Relaxed point defects in NdBiOS2 (P4/nmm)

Each is one defect in a periodic cell, named by the atoms that it adds and removes. Nearby atoms may have rearranged, and its site needn't be the most stable one. Unless it was free, the lattice is the bulk crystal's, which may come from another functional.

Bi in place of one O atom (Bi17Nd16O15S32, charge +4, atomic moments summing to 0.7 μB), relaxed in r2SCAN+rVV10:
80
Lattice="7.9734 7.9734 0 -7.9734 7.9734 0 0 0 13.9598" pbc="T T T"
O -0.998 8.97 0.024
O 3.04 8.97 0.003
Bi -6.63 8.97 0.207
Nd -3.005 4.995 1.131
Nd 1.017 5.016 1.109
Nd 4.969 4.972 1.131
Nd 1.016 12.925 1.11
Nd 1.041 8.97 1.208
Nd 5.058 8.97 1.155
Nd -2.883 8.97 1.28
S 3.02 6.949 2.578
S -1.016 6.96 2.583
S -1.016 10.98 2.583
S 3.02 10.992 2.577
S 2.895 2.914 2.696
S -1.031 3.037 2.741
S -5.079 7.053 2.696
S -1.031 14.904 2.741
Nd 0.795 0.997 3.161
Bi -1.016 7.018 5.09
Bi 2.921 6.992 5.075
Bi -1.016 10.923 5.09
Bi 2.921 10.949 5.074
Bi 3.006 3.073 5.274
Bi -4.967 6.895 5.274
Bi -1.148 3.09 5.356
S 1.07 4.98 5.446
Bi 6.826 6.878 5.356
S -2.921 8.971 5.417
S 1.053 8.971 5.378
S 1.071 12.961 5.446
S -2.951 5.023 5.472
S 5.064 8.97 5.491
S -2.952 12.919 5.473
S -6.884 8.971 5.804
S -1.064 6.971 8.421
S 2.941 6.994 8.426
S 2.941 10.944 8.425
S -1.064 10.967 8.421
S -1.046 2.985 8.501
S 2.936 2.997 8.529
S -5.038 6.968 8.528
S 6.928 6.98 8.501
Bi -2.926 4.973 8.733
Bi 1.042 5.054 8.741
Bi 1.041 12.884 8.741
Bi -2.926 12.966 8.733
Bi -6.888 8.969 8.827
Bi -2.926 8.969 8.79
Bi 1.051 8.969 8.79
Bi 5.011 8.97 8.796
S 0.987 5.099 11.243
S 0.988 12.841 11.243
S -2.932 4.938 11.253
S -6.841 8.97 11.34
S -3.019 8.97 11.31
S 0.993 8.97 11.294
S 5.039 8.971 11.305
S -2.932 13.003 11.253
Nd 3.071 3.255 12.387
Nd -4.903 6.712 12.387
Nd -1.018 3.074 12.596
Nd -1.018 14.867 12.596
Nd -1 7.027 12.709
Nd 3.011 7.047 12.685
Nd -1 10.913 12.708
Nd 3.01 10.894 12.686
O 1.08 3.129 13.67
O 1.079 14.812 13.671
O -0.795 0.997 13.834
O 3.031 5.034 13.849
O 3.03 12.907 13.849
O -2.917 2.969 13.911
O -1.02 5.027 13.902
O 1.005 7.003 13.909
O 5.057 6.999 13.911
O -3.159 7.101 13.899
O -3.159 10.84 13.898
O 1.005 10.937 13.909
O -1.02 12.913 13.901

Bi in place of one S atom (Bi17Nd16O16S31, charge -1), loosely relaxed in r2SCAN+rVV10:
80
Lattice="7.9734 7.9734 0 -7.9734 7.9734 0 0 0 13.9598" pbc="T T T"
Nd 0.998 0.998 1.189
Nd -2.99 4.985 1.191
Nd 0.998 4.992 1.198
Nd 4.984 4.985 1.192
Nd -2.984 8.972 1.202
Nd 0.997 8.972 1.203
Nd 4.978 8.971 1.201
Nd 0.997 12.951 1.199
S -0.999 3.001 2.567
S 2.996 3.002 2.564
S -4.976 6.969 2.564
S -1.002 6.975 2.631
S 3 6.976 2.631
S -1.002 10.967 2.63
S 3.001 10.968 2.631
S -0.999 14.942 2.566
Bi -1.008 3.039 5.076
Bi 3.013 3.053 5.072
Bi -4.963 6.923 5.072
Bi -1.014 6.986 5.146
Bi 3.011 6.983 5.146
Bi -1.015 10.962 5.146
Bi 3.009 10.959 5.146
Bi -1.011 14.898 5.075
S -2.974 4.983 5.492
S 1.014 5.044 5.453
S -2.977 8.969 5.451
S 1.007 8.974 5.462
S 4.996 8.984 5.45
S 1.002 12.905 5.453
S -2.978 12.963 5.496
Bi 1.007 1.008 5.816
S -1.015 6.986 8.502
S 2.982 6.985 8.502
S -1.015 10.958 8.503
S 2.983 10.959 8.503
S -1.005 2.998 8.596
S 2.978 3.005 8.595
S -4.995 6.964 8.592
S 6.969 6.972 8.595
Bi -2.989 4.987 8.812
Bi 0.999 4.981 8.798
Bi 4.984 4.985 8.809
Bi -3.003 8.973 8.792
Bi 0.996 8.972 8.796
Bi 4.998 8.973 8.795
Bi 0.998 12.964 8.798
Bi 0.993 1.001 8.959
S -2.993 4.985 11.319
S 0.995 4.997 11.308
S 4.982 4.985 11.318
S -2.987 8.972 11.303
S 0.994 8.973 11.306
S 4.976 8.972 11.306
S 0.994 12.948 11.308
S 0.997 0.998 11.485
Nd -0.997 2.992 12.737
Nd 2.99 2.992 12.737
Nd -4.982 6.978 12.737
Nd -0.996 6.98 12.728
Nd 2.99 6.98 12.729
Nd 6.977 6.978 12.738
Nd -0.996 10.963 12.729
Nd 2.991 10.963 12.729
O -0.995 4.992 13.939
O 2.99 4.992 13.938
O -2.984 6.981 13.938
O 0.997 6.984 13.944
O 4.978 6.98 13.939
O -0.993 8.972 13.945
O 2.987 8.972 13.946
O -2.985 10.963 13.938
O 0.997 10.96 13.944
O 4.979 10.963 13.939
O -0.995 12.951 13.939
O 2.989 12.951 13.939
O 0.997 3.005 13.953
O -4.971 8.972 13.954
O 6.964 8.972 13.955
O 0.997 14.938 13.953

One O vacancy (Bi32Nd32O31S64, charge +2), relaxed in r2SCAN+rVV10:
159
Lattice="-15.9469 0 0 0 -15.9469 0 -7.9734 -7.9734 13.9598" pbc="T T T"
O -14.785 -13.122 -0.001
O -11.128 -13.121 -0.001
O -9.027 -11.021 0
O -4.983 -10.975 0
O -0.939 -11.021 -0.001
O -14.938 -8.981 0.014
O -10.974 -8.981 0.014
O -6.992 -8.986 0
O -2.974 -8.986 0
O -12.957 -6.977 0.014
O -8.981 -6.977 0
O -4.983 -6.977 0
O -0.986 -6.977 0
O -14.938 -4.973 0.014
O -10.974 -4.973 0.014
O -6.992 -4.967 0
O -2.974 -4.968 0
O -4.984 -2.979 0
O -9.028 -2.933 0.001
O -0.939 -2.933 0
O -14.785 -0.832 0.001
O -11.128 -0.831 0.001
O -8.968 -14.95 0.064
O -0.999 -14.951 0.063
Nd -6.936 -14.95 1.226
Nd -3.03 -14.95 1.225
Nd -14.914 -10.988 1.203
Nd -10.999 -10.988 1.203
Nd -6.985 -10.978 1.202
Nd -2.982 -10.979 1.202
Nd -14.951 -6.977 1.229
Nd -10.962 -6.977 1.229
Nd -6.984 -6.977 1.206
Nd -2.983 -6.977 1.206
Nd -14.914 -2.966 1.204
Nd -10.999 -2.966 1.204
Nd -6.985 -2.975 1.202
Nd -2.982 -2.975 1.202
Nd -15.111 -14.95 1.406
Nd -10.803 -14.949 1.406
S -16.963 -16.955 2.647
S -8.949 -16.954 2.646
S -4.983 -16.952 2.637
S -12.957 -16.873 2.598
S -12.958 -13.026 2.598
S -16.963 -12.943 2.646
S -8.951 -12.942 2.646
S -4.983 -12.945 2.636
S -16.936 -8.986 2.628
S -12.956 -9.004 2.633
S -8.979 -8.987 2.627
S -4.983 -8.972 2.636
S -16.935 -4.964 2.626
S -8.978 -4.965 2.629
S -4.984 -4.978 2.636
S -12.957 -4.948 2.632
Bi -12.957 -16.932 5.133
Bi -4.983 -16.941 5.147
Bi -12.956 -12.964 5.133
Bi -4.982 -12.955 5.147
Bi -16.935 -8.967 5.129
Bi -12.956 -8.971 5.142
Bi -8.977 -8.968 5.128
Bi -4.981 -8.957 5.135
Bi -16.934 -4.981 5.127
Bi -12.956 -4.978 5.141
Bi -8.977 -4.982 5.129
Bi -4.984 -4.992 5.135
Bi -16.95 -16.948 5.175
Bi -8.963 -16.947 5.174
Bi -16.95 -12.949 5.174
Bi -8.963 -12.948 5.174
S -10.968 -18.924 5.447
S -14.951 -14.946 5.413
S -10.962 -14.948 5.412
S -14.945 -10.972 5.447
S -14.946 -6.974 5.448
S -10.967 -6.973 5.45
S -18.932 -18.93 5.477
S -14.946 -18.923 5.454
S -6.98 -18.931 5.479
S -18.935 -14.947 5.463
S -6.978 -14.947 5.463
S -18.932 -10.964 5.48
S -10.967 -10.971 5.455
S -6.982 -10.965 5.478
S -18.937 -6.974 5.485
S -6.976 -6.974 5.484
S -16.947 -16.951 8.483
S -8.966 -16.95 8.48
S -12.957 -16.946 8.475
S -4.983 -16.948 8.497
S -16.947 -12.956 8.48
S -12.956 -12.96 8.475
S -8.965 -12.955 8.482
S -4.983 -12.958 8.497
S -16.954 -8.968 8.513
S -12.957 -8.969 8.511
S -8.959 -8.969 8.506
S -4.983 -8.975 8.547
S -16.954 -4.991 8.506
S -12.956 -4.99 8.511
S -8.96 -4.991 8.513
S -4.984 -4.985 8.548
Bi -18.93 -18.932 8.785
Bi -14.951 -18.947 8.833
Bi -10.965 -18.947 8.831
Bi -6.983 -18.932 8.786
Bi -18.938 -14.952 8.813
Bi -14.94 -14.951 8.825
Bi -10.974 -14.954 8.825
Bi -6.976 -14.953 8.813
Bi -18.931 -10.972 8.786
Bi -14.95 -10.958 8.831
Bi -10.963 -10.958 8.832
Bi -6.983 -10.972 8.786
Bi -18.946 -6.978 8.827
Bi -14.953 -6.979 8.818
Bi -10.96 -6.979 8.818
Bi -6.968 -6.98 8.827
S -18.923 -18.919 11.312
S -14.968 -18.948 11.334
S -10.946 -18.946 11.331
S -6.989 -18.917 11.314
S -18.926 -14.952 11.323
S -14.953 -14.952 11.324
S -10.96 -14.952 11.324
S -6.986 -14.952 11.323
S -18.924 -10.984 11.314
S -14.967 -10.957 11.331
S -10.944 -10.957 11.333
S -6.988 -10.984 11.314
S -14.984 -6.979 11.327
S -10.928 -6.979 11.327
S -19.007 -6.979 11.362
S -6.907 -6.978 11.362
Nd -20.929 -20.77 12.553
Nd -20.93 -9.131 12.554
Nd -12.956 -20.929 12.731
Nd -20.93 -16.903 12.734
Nd -20.93 -12.998 12.734
Nd -12.956 -8.971 12.731
Nd -16.967 -20.967 12.757
Nd -8.946 -20.967 12.756
Nd -16.958 -16.952 12.758
Nd -12.956 -16.95 12.754
Nd -8.955 -16.952 12.758
Nd -16.958 -12.949 12.758
Nd -12.956 -12.95 12.753
Nd -8.955 -12.949 12.758
Nd -16.967 -8.934 12.757
Nd -8.945 -8.935 12.757
O -12.956 -22.924 13.946
O -14.96 -20.942 13.947
O -10.952 -20.942 13.945
O -20.93 -18.935 13.896
O -20.93 -10.966 13.896
O -14.96 -8.959 13.946
O -10.952 -8.959 13.946
